Relaxed structures from a DFT study of Ir(acac)(CO)2 adsorbed on Ir(111) precovered with 5.6 NH per nm²

They can include metastable forms and reference structures, such as a clean host or a free molecule. Learned potentials proposed many of the starting structures, and made any amorphous part.

A slab (C7H16Ir151N9O4), relaxed in rev-vdW-DF2 with the first 100 atoms held:
187
Lattice="13.643 0 0 -6.8215 11.8152 0 0 0 30" pbc="T T F"
Ir 1.364 0.788 6
Ir 4.093 0.788 6
Ir 6.822 0.788 6
Ir 9.55 0.788 6
Ir 12.279 0.788 6
Ir 0 3.151 6
Ir 2.729 3.151 6
Ir 5.457 3.151 6
Ir 8.186 3.151 6
Ir 10.914 3.151 6
Ir -1.364 5.514 6
Ir 1.364 5.514 6
Ir 4.093 5.514 6
Ir 6.822 5.514 6
Ir 9.55 5.514 6
Ir -2.729 7.877 6
Ir 0 7.877 6
Ir 2.729 7.877 6
Ir 5.457 7.877 6
Ir 8.186 7.877 6
Ir -4.093 10.24 6
Ir -1.364 10.24 6
Ir 1.364 10.24 6
Ir 4.093 10.24 6
Ir 6.822 10.24 6
Ir 0 0 8.228
Ir 2.729 0 8.228
Ir 5.457 0 8.228
Ir 8.186 0 8.228
Ir 10.914 0 8.228
Ir -1.364 2.363 8.228
Ir 1.364 2.363 8.228
Ir 4.093 2.363 8.228
Ir 6.822 2.363 8.228
Ir 9.55 2.363 8.228
Ir -2.729 4.726 8.228
Ir 0 4.726 8.228
Ir 2.729 4.726 8.228
Ir 5.457 4.726 8.228
Ir 8.186 4.726 8.228
Ir -4.093 7.089 8.228
Ir -1.364 7.089 8.228
Ir 1.364 7.089 8.228
Ir 4.093 7.089 8.228
Ir 6.822 7.089 8.228
Ir -5.457 9.452 8.228
Ir -2.729 9.452 8.228
Ir 0 9.452 8.228
Ir 2.729 9.452 8.228
Ir 5.457 9.452 8.228
Ir 0 1.575 10.456
Ir 2.729 1.575 10.456
Ir 5.457 1.575 10.456
Ir 8.186 1.575 10.456
Ir 10.914 1.575 10.456
Ir -1.364 3.938 10.456
Ir 1.364 3.938 10.456
Ir 4.093 3.938 10.456
Ir 6.822 3.938 10.456
Ir 9.55 3.938 10.456
Ir -2.729 6.301 10.456
Ir 0 6.301 10.456
Ir 2.729 6.301 10.456
Ir 5.457 6.301 10.456
Ir 8.186 6.301 10.456
Ir -4.093 8.664 10.456
Ir -1.364 8.664 10.456
Ir 1.364 8.664 10.456
Ir 4.093 8.664 10.456
Ir 6.822 8.664 10.456
Ir -5.457 11.028 10.456
Ir -2.729 11.028 10.456
Ir 0 11.028 10.456
Ir 2.729 11.028 10.456
Ir 5.457 11.028 10.456
Ir 1.364 0.788 12.684
Ir 4.093 0.788 12.684
Ir 6.822 0.788 12.684
Ir 9.55 0.788 12.684
Ir 12.279 0.788 12.684
Ir 0 3.151 12.684
Ir 2.729 3.151 12.684
Ir 5.457 3.151 12.684
Ir 8.186 3.151 12.684
Ir 10.914 3.151 12.684
Ir -1.364 5.514 12.684
Ir 1.364 5.514 12.684
Ir 4.093 5.514 12.684
Ir 6.822 5.514 12.684
Ir 9.55 5.514 12.684
Ir -2.729 7.877 12.684
Ir 0 7.877 12.684
Ir 2.729 7.877 12.684
Ir 5.457 7.877 12.684
Ir 8.186 7.877 12.684
Ir -4.093 10.24 12.684
Ir -1.364 10.24 12.684
Ir 1.364 10.24 12.684
Ir 4.093 10.24 12.684
Ir 6.822 10.24 12.684
Ir 13.639 0 14.848
Ir 2.732 -0.001 14.921
Ir 8.187 0.009 14.894
Ir -1.361 2.357 14.934
Ir 1.363 2.36 14.927
Ir 4.091 2.372 14.892
Ir 6.812 2.362 14.922
Ir 9.548 2.366 14.872
Ir -0.001 4.728 14.858
Ir 2.726 4.735 14.925
Ir 5.455 4.724 14.855
Ir 8.183 4.718 14.922
Ir 10.917 4.717 14.912
Ir -4.092 7.097 14.886
Ir -1.366 7.085 14.92
Ir 1.355 7.095 14.918
Ir 4.101 7.088 14.895
Ir 6.827 7.076 14.896
Ir -0.001 9.439 14.927
Ir -5.454 9.455 14.911
Ir -2.725 9.457 14.877
Ir 2.733 9.455 14.885
Ir 5.458 9.455 14.918
Ir -1.361 11.808 14.919
Ir 4.091 11.812 14.928
Ir -0.001 1.56 17.131
Ir 2.739 1.607 17.149
Ir 8.147 1.601 17.138
Ir 10.899 1.571 17.121
Ir -1.316 3.912 17.136
Ir 6.773 3.909 17.138
Ir -2.726 6.295 17.135
Ir -0.035 6.311 17.146
Ir 2.73 6.312 17.117
Ir 5.499 6.313 17.145
Ir 8.187 6.338 17.148
Ir -1.377 8.624 17.134
Ir 6.824 8.614 17.066
Ir -4.133 8.697 17.148
Ir -5.503 11.003 17.132
Ir 0.045 11.035 17.122
Ir 5.501 1.538 17.169
Ir 1.42 3.909 17.155
Ir 9.552 3.936 17.227
Ir 4.058 3.974 17.164
Ir 4.161 8.654 17.172
Ir -2.738 11.015 17.214
Ir 2.757 11.026 17.161
Ir 5.402 11 17.16
Ir 1.32 8.633 17.305
N 4.085 0.831 18.426
N 9.542 2.282 18.422
N 0.047 4.724 18.392
N 5.446 4.745 18.401
N 9.545 5.585 18.413
N 2.812 7.827 18.431
N -2.725 9.375 18.428
N 1.371 10.317 18.442
N 6.79 11.798 18.395
H 4.041 0.832 19.448
H 9.521 2.271 19.45
H 0.083 4.715 19.416
H 5.489 4.767 19.427
H 9.508 5.62 19.436
H 6.784 11.806 19.419
H 2.831 7.809 19.455
H -2.723 9.368 19.453
H 1.347 10.356 19.465
H 6.818 7.277 20.122
H -2.261 3.93 20.327
C 7.249 0.912 21.216
Ir 6.966 2.729 21.214
O 6.662 4.748 21.2
C 7.011 7.074 21.193
O 0.617 11.585 21.244
O 4.018 2.206 21.326
C 5.157 2.414 21.26
O 8.978 3.083 21.258
C 7.545 5.682 21.323
C 11.069 4.15 21.366
C 9.571 4.223 21.405
C 8.922 5.461 21.5
H 9.55 6.341 21.642
H 7.722 7.825 21.558
H -2.107 5.091 21.68
H 6.054 7.165 21.725
H 11.424 3.323 21.997

A slab (C7H16Ir151N9O4), relaxed in rev-vdW-DF2 with the first 100 atoms held:
187
Lattice="13.643 0 0 -6.8215 11.8152 0 0 0 32.5" pbc="T T F"
Ir 1.364 0.788 6
Ir 4.093 0.788 6
Ir 6.821 0.788 6
Ir 9.55 0.788 6
Ir 12.279 0.788 6
Ir 0 3.151 6
Ir 2.729 3.151 6
Ir 5.457 3.151 6
Ir 8.186 3.151 6
Ir 10.914 3.151 6
Ir -1.364 5.514 6
Ir 1.364 5.514 6
Ir 4.093 5.514 6
Ir 6.822 5.514 6
Ir 9.55 5.514 6
Ir -2.729 7.877 6
Ir 0 7.877 6
Ir 2.729 7.877 6
Ir 5.457 7.877 6
Ir 8.186 7.877 6
Ir -4.093 10.24 6
Ir -1.364 10.24 6
Ir 1.364 10.24 6
Ir 4.093 10.24 6
Ir 6.822 10.24 6
Ir 0 0 8.228
Ir 2.729 0 8.228
Ir 5.457 0 8.228
Ir 8.186 0 8.228
Ir 10.914 0 8.228
Ir -1.364 2.363 8.228
Ir 1.364 2.363 8.228
Ir 4.093 2.363 8.228
Ir 6.822 2.363 8.228
Ir 9.55 2.363 8.228
Ir -2.729 4.726 8.228
Ir 0 4.726 8.228
Ir 2.729 4.726 8.228
Ir 5.457 4.726 8.228
Ir 8.186 4.726 8.228
Ir -4.093 7.089 8.228
Ir -1.364 7.089 8.228
Ir 1.364 7.089 8.228
Ir 4.093 7.089 8.228
Ir 6.821 7.089 8.228
Ir -5.457 9.452 8.228
Ir -2.729 9.452 8.228
Ir 0 9.452 8.228
Ir 2.729 9.452 8.228
Ir 5.457 9.452 8.228
Ir 0 1.575 10.456
Ir 2.729 1.575 10.456
Ir 5.457 1.575 10.456
Ir 8.186 1.575 10.456
Ir 10.914 1.575 10.456
Ir -1.364 3.938 10.456
Ir 1.364 3.938 10.456
Ir 4.093 3.938 10.456
Ir 6.822 3.938 10.456
Ir 9.55 3.938 10.456
Ir -2.729 6.301 10.456
Ir 0 6.301 10.456
Ir 2.729 6.301 10.456
Ir 5.457 6.301 10.456
Ir 8.186 6.301 10.456
Ir -4.093 8.665 10.456
Ir -1.364 8.665 10.456
Ir 1.364 8.665 10.456
Ir 4.093 8.665 10.456
Ir 6.821 8.665 10.456
Ir -5.457 11.027 10.456
Ir -2.729 11.027 10.456
Ir 0 11.027 10.456
Ir 2.729 11.027 10.456
Ir 5.457 11.027 10.456
Ir 1.364 0.788 12.684
Ir 4.093 0.788 12.684
Ir 6.821 0.788 12.684
Ir 9.55 0.788 12.684
Ir 12.279 0.788 12.684
Ir 0 3.151 12.684
Ir 2.729 3.151 12.684
Ir 5.457 3.151 12.684
Ir 8.186 3.151 12.684
Ir 10.914 3.151 12.684
Ir -1.364 5.514 12.684
Ir 1.364 5.514 12.684
Ir 4.093 5.514 12.684
Ir 6.822 5.514 12.684
Ir 9.55 5.514 12.684
Ir -2.729 7.877 12.684
Ir 0 7.877 12.684
Ir 2.729 7.877 12.684
Ir 5.457 7.877 12.684
Ir 8.186 7.877 12.684
Ir -4.093 10.24 12.684
Ir -1.364 10.24 12.684
Ir 1.364 10.24 12.684
Ir 4.093 10.24 12.684
Ir 6.822 10.24 12.684
Ir 13.64 0 14.848
Ir 8.187 0.008 14.894
Ir -1.361 2.355 14.932
Ir 1.366 2.361 14.931
Ir 4.09 2.371 14.892
Ir 6.815 2.36 14.921
Ir 9.549 2.366 14.872
Ir -0.001 4.727 14.857
Ir 2.725 4.735 14.925
Ir 5.454 4.724 14.851
Ir 8.184 4.718 14.924
Ir 10.916 4.717 14.913
Ir -4.093 7.096 14.889
Ir -1.369 7.083 14.924
Ir 1.355 7.095 14.917
Ir 4.103 7.087 14.896
Ir 6.827 7.073 14.903
Ir -0.002 9.439 14.925
Ir -5.454 9.455 14.91
Ir -2.725 9.458 14.878
Ir 2.733 9.455 14.883
Ir 5.46 9.456 14.916
Ir -4.089 11.814 14.922
Ir -1.36 11.807 14.917
Ir 4.091 11.811 14.929
Ir -0.001 1.56 17.129
Ir 8.151 1.602 17.131
Ir 10.896 1.574 17.119
Ir -1.316 3.913 17.128
Ir 6.773 3.909 17.12
Ir -2.732 6.292 17.139
Ir -0.035 6.312 17.147
Ir 2.732 6.312 17.121
Ir -1.376 8.624 17.135
Ir 6.824 8.615 17.062
Ir -4.133 8.699 17.147
Ir -5.504 11.003 17.134
Ir 0.044 11.036 17.122
Ir 5.499 1.538 17.157
Ir 2.741 1.606 17.156
Ir 1.418 3.911 17.16
Ir 9.552 3.938 17.234
Ir 4.062 3.974 17.157
Ir 5.5 6.306 17.154
Ir 8.19 6.338 17.16
Ir 4.158 8.655 17.163
Ir -2.737 11.02 17.221
Ir 2.757 11.026 17.161
Ir 5.403 11.001 17.162
Ir 1.315 8.638 17.302
N 4.098 0.841 18.435
N 9.537 2.285 18.43
N 0.038 4.724 18.391
N 5.458 4.722 18.409
N 9.544 5.575 18.438
N 2.806 7.838 18.42
N -2.722 9.374 18.426
N 1.37 10.32 18.445
N 6.791 11.803 18.397
H 13.61 0.008 19.422
H 0.041 4.715 19.416
H 5.478 4.685 19.433
H 2.866 7.834 19.446
H 4.102 0.841 19.459
H 9.538 2.251 19.454
H 9.548 5.584 19.462
H -2.716 9.357 19.451
H 1.358 10.339 19.47
H 2.783 5.204 20.032
H 5.866 9.575 19.975
H 4.949 6.63 20.31
H 6.798 8.127 20.364
C 6.19 8.925 20.809
C 2.832 5.224 21.134
C 4.43 7.159 21.111
H 3.555 4.451 21.439
C 4.968 8.396 21.495
H 6.786 9.524 21.51
H 1.853 4.969 21.557
C 3.272 6.571 21.638
O 4.469 9.174 22.395
O 2.516 7.097 22.542
Ir 2.769 8.89 23.476
C 3.006 10.513 24.314
C 1.218 8.635 24.437
O 3.166 11.536 24.828
O 0.234 8.471 25.023

A slab (H9Ir150N9), relaxed in rev-vdW-DF2 with the first 100 atoms held:
168
Lattice="13.643 0 0 -6.8215 11.8152 0 0 0 30" pbc="T T F"
Ir 1.364 0.788 6
Ir 4.093 0.788 6
Ir 6.821 0.788 6
Ir 9.55 0.788 6
Ir 12.279 0.788 6
Ir 0 3.151 6
Ir 2.729 3.151 6
Ir 5.457 3.151 6
Ir 8.186 3.151 6
Ir 10.914 3.151 6
Ir -1.364 5.514 6
Ir 1.364 5.514 6
Ir 4.093 5.514 6
Ir 6.822 5.514 6
Ir 9.55 5.514 6
Ir -2.729 7.877 6
Ir 0 7.877 6
Ir 2.729 7.877 6
Ir 5.457 7.877 6
Ir 8.186 7.877 6
Ir -4.093 10.24 6
Ir -1.364 10.24 6
Ir 1.364 10.24 6
Ir 4.093 10.24 6
Ir 6.822 10.24 6
Ir 0 0 8.228
Ir 2.729 0 8.228
Ir 5.457 0 8.228
Ir 8.186 0 8.228
Ir 10.914 0 8.228
Ir -1.364 2.363 8.228
Ir 1.364 2.363 8.228
Ir 4.093 2.363 8.228
Ir 6.822 2.363 8.228
Ir 9.55 2.363 8.228
Ir -2.729 4.726 8.228
Ir 0 4.726 8.228
Ir 2.729 4.726 8.228
Ir 5.457 4.726 8.228
Ir 8.186 4.726 8.228
Ir -4.093 7.089 8.228
Ir -1.364 7.089 8.228
Ir 1.364 7.089 8.228
Ir 4.093 7.089 8.228
Ir 6.821 7.089 8.228
Ir -5.457 9.452 8.228
Ir -2.729 9.452 8.228
Ir 0 9.452 8.228
Ir 2.729 9.452 8.228
Ir 5.457 9.452 8.228
Ir 0 1.575 10.456
Ir 2.729 1.575 10.456
Ir 5.457 1.575 10.456
Ir 8.186 1.575 10.456
Ir 10.914 1.575 10.456
Ir -1.364 3.938 10.456
Ir 1.364 3.938 10.456
Ir 4.093 3.938 10.456
Ir 6.822 3.938 10.456
Ir 9.55 3.938 10.456
Ir -2.729 6.301 10.456
Ir 0 6.301 10.456
Ir 2.729 6.301 10.456
Ir 5.457 6.301 10.456
Ir 8.186 6.301 10.456
Ir -4.093 8.665 10.456
Ir -1.364 8.665 10.456
Ir 1.364 8.665 10.456
Ir 4.093 8.665 10.456
Ir 6.821 8.665 10.456
Ir -5.457 11.027 10.456
Ir -2.729 11.027 10.456
Ir 0 11.027 10.456
Ir 2.729 11.027 10.456
Ir 5.457 11.027 10.456
Ir 1.364 0.788 12.684
Ir 4.093 0.788 12.684
Ir 6.821 0.788 12.684
Ir 9.55 0.788 12.684
Ir 12.279 0.788 12.684
Ir 0 3.151 12.684
Ir 2.729 3.151 12.684
Ir 5.457 3.151 12.684
Ir 8.186 3.151 12.684
Ir 10.914 3.151 12.684
Ir -1.364 5.514 12.684
Ir 1.364 5.514 12.684
Ir 4.093 5.514 12.684
Ir 6.822 5.514 12.684
Ir 9.55 5.514 12.684
Ir -2.729 7.877 12.684
Ir 0 7.877 12.684
Ir 2.729 7.877 12.684
Ir 5.457 7.877 12.684
Ir 8.186 7.877 12.684
Ir -4.093 10.24 12.684
Ir -1.364 10.24 12.684
Ir 1.364 10.24 12.684
Ir 4.093 10.24 12.684
Ir 6.822 10.24 12.684
Ir 2.727 0.001 14.912
Ir -1.357 2.386 14.936
Ir 1.364 2.362 14.923
Ir 4.089 2.372 14.867
Ir 6.807 2.356 14.892
Ir 9.552 2.368 14.89
Ir -2.725 4.736 14.889
Ir -0.003 4.728 14.851
Ir 2.729 4.723 14.925
Ir 5.449 4.725 14.894
Ir 8.194 4.732 14.89
Ir -4.09 7.104 14.925
Ir -1.358 7.089 14.933
Ir 1.366 7.09 14.925
Ir 4.088 7.094 14.882
Ir 6.808 7.089 14.901
Ir -0.007 9.445 14.887
Ir 2.722 9.447 14.905
Ir 8.183 9.449 14.948
Ir -2.725 9.451 14.891
Ir 5.463 9.458 14.871
Ir -6.814 11.806 14.878
Ir -1.37 11.807 14.929
Ir 1.354 11.806 14.892
Ir 4.114 11.802 14.913
Ir 0.003 1.563 17.099
Ir 2.758 1.625 17.105
Ir 8.174 1.572 17.075
Ir 10.866 1.552 17.067
Ir 1.323 3.908 17.114
Ir 6.887 3.92 17.071
Ir 9.498 3.901 17.134
Ir 0.051 6.262 17.118
Ir 8.099 6.297 17.062
Ir 1.41 8.634 17.146
Ir 6.802 8.597 17.147
Ir 4.053 8.686 17.144
Ir -2.721 11.042 17.126
Ir 2.724 11.062 17.065
Ir 5.504 1.556 17.151
Ir 4.109 3.928 17.241
Ir -2.775 6.274 17.212
Ir 2.745 6.342 17.155
Ir 5.482 6.265 17.157
Ir -1.311 8.648 17.224
Ir -5.464 11.051 17.218
Ir 0.007 11.068 17.152
Ir -1.378 3.872 17.291
Ir -4.134 8.647 17.291
Ir 5.39 11.056 17.296
N 4.135 2.28 18.436
N 0.074 4.74 18.445
N 10.793 4.66 18.437
N 4.098 5.569 18.435
N 5.441 9.353 18.42
N 0.107 9.505 18.409
N -0.005 0.096 18.459
N -2.695 7.84 18.461
N -4.059 10.312 18.451
H 5.426 9.327 19.444
H 0.145 9.523 19.433
H 0.009 0.119 19.484
H 4.148 2.25 19.46
H 10.762 4.648 19.462
H 0.108 4.744 19.47
H 4.12 5.586 19.459
H -2.691 7.819 19.487
H -4.075 10.319 19.476
